Relaxed surfaces of Mo3Si6Fe10Al20 (I4/mmm)

Miller indices refer to the conventional cell with roughly a = 3.1 Å, c = 106.0 Å. A slab's termination, or an adsorbate's site, needn't be the most stable one. Unless it was free, the lattice is the bulk crystal's, which may come from another functional.

A (001) slab (40 Al, 20 Fe, 6 Mo and 12 Si atoms), relaxed in r2SCAN:
78
Lattice="4.3688 0 0 0 4.378 0 0 0 66.0877" pbc="T T F"
Al 0 0 7.278
Al 2.184 2.189 7.278
Fe 2.184 0 8.535
Fe 0 2.189 8.535
Al 0 0 9.865
Al 2.184 2.189 9.865
Al 2.184 0 11.416
Al 0 2.189 11.416
Fe 0 0 12.706
Fe 2.184 2.189 12.706
Al 2.184 0 14
Al 0 2.189 14
Al 0 0 15.535
Al 2.184 2.189 15.535
Fe 2.184 0 16.831
Fe 0 2.189 16.831
Al 0 0 18.118
Al 2.184 2.189 18.118
Al 2.184 0 19.651
Al 0 2.189 19.651
Fe 0 0 20.96
Fe 2.184 2.189 20.96
Al 2.184 0 22.235
Al 0 2.189 22.235
Al 0 0 23.768
Al 2.184 2.189 23.768
Fe 2.184 0 25.068
Fe 0 2.189 25.068
Al 0 0 26.332
Al 2.184 2.189 26.332
Si 2.184 0 27.738
Si 0 2.189 27.738
Mo 0 0 29.073
Mo 2.184 2.189 29.073
Si 2.184 0 30.381
Si 0 2.189 30.381
Si 0 0 31.723
Si 2.184 2.189 31.723
Mo 2.184 0 33.044
Mo 0 2.189 33.044
Si 0 0 34.364
Si 2.184 2.189 34.364
Si 2.184 0 35.707
Si 0 2.189 35.707
Mo 0 0 37.015
Mo 2.184 2.189 37.015
Si 2.184 0 38.35
Si 0 2.189 38.35
Al 0 0 39.756
Al 2.184 2.189 39.756
Fe 2.184 0 41.02
Fe 0 2.189 41.02
Al 0 0 42.32
Al 2.184 2.189 42.32
Al 2.184 0 43.853
Al 0 2.189 43.853
Fe 0 0 45.128
Fe 2.184 2.189 45.128
Al 2.184 0 46.437
Al 0 2.189 46.437
Al 0 0 47.97
Al 2.184 2.189 47.97
Fe 2.184 0 49.257
Fe 0 2.189 49.257
Al 0 0 50.553
Al 2.184 2.189 50.553
Al 2.184 0 52.088
Al 0 2.189 52.088
Fe 0 0 53.382
Fe 2.184 2.189 53.382
Al 2.184 0 54.672
Al 0 2.189 54.672
Al 0 0 56.223
Al 2.184 2.189 56.223
Fe 2.184 0 57.553
Fe 0 2.189 57.553
Al 0 0 58.81
Al 2.184 2.189 58.81
